Relaxed crystal structures

Li3SbO4 (P2/c), relaxed in r2SCAN:
{"group": "P2/c", "cell": {"a": 5.113, "b": 6.079, "c": 5.113, "beta": 108.54}, "sites": [["Li", "2e", 0, 0.0709, 0.25], ["Li", "2e", 0, 0.6469, 0.25], ["Li", "2f", 0.5, 0.8891, 0.25], ["Sb", "2f", 0.5, 0.3555, 0.25], ["O", "4g", 0.255, 0.1386, 0.0227], ["O", "4g", 0.2762, 0.3977, 0.5061]]}

Hg3GeO4 (P1), relaxed in r2SCAN:
{"group": "P1", "cell": {"a": 5.337, "b": 5.486, "c": 5.692, "alpha": 65.91, "beta": 93.25, "gamma": 78.09}, "sites": [["Hg", "1a", 0, 0, 0], ["Hg", "1a", 0.1847, 0.371, 0.6651], ["Hg", "1a", 0.5987, 0.4883, 0.0726], ["Ge", "1a", 0.5748, 0.8579, 0.4585], ["O", "1a", 0.4522, 0.218, 0.3493], ["O", "1a", 0.3053, 0.7299, 0.4429], ["O", "1a", 0.7453, 0.7389, 0.7766], ["O", "1a", 0.7885, 0.7569, 0.2729]]}

BaSn3O4 (P-62c), relaxed in r2SCAN:
{"group": "P-62c", "cell": {"a": 7.706, "c": 6.069}, "sites": [["Ba", "2c", "1/3", "2/3", 0.25], ["Sn", "6h", 0.3464, 0.162, 0.25], ["O", "2d", "2/3", "1/3", 0.25], ["O", "6g", 0.3832, 0, 0]]}

MgZn3O4 (Cm), relaxed in r2SCAN:
{"group": "Cm", "cell": {"a": 11.784, "b": 3.25, "c": 5.609, "beta": 118.43}, "sites": [["Mg", "2a", 0, 0, 0], ["Zn", "2a", 0.2474, 0, 0.9094], ["Zn", "2a", 0.4985, 0, 0.495], ["Zn", "2a", 0.7481, 0, 0.4147], ["O", "2a", 0.0565, 0, 0.7219], ["O", "2a", 0.3064, 0, 0.3042], ["O", "2a", 0.5571, 0, 0.2204], ["O", "2a", 0.8096, 0, 0.8084]]}

BaSn3O4 (P-3), relaxed in r2SCAN:
{"group": "P-3", "cell": {"a": 8.978, "c": 6.515}, "sites": [["Ba", "2d", "2/3", "1/3", 0.5797], ["Sn", "6g", 0.4186, 0.1104, 0.0773], ["O", "2d", "2/3", "1/3", 0.1546], ["O", "6g", 0.4806, 0.9305, 0.1917]]}
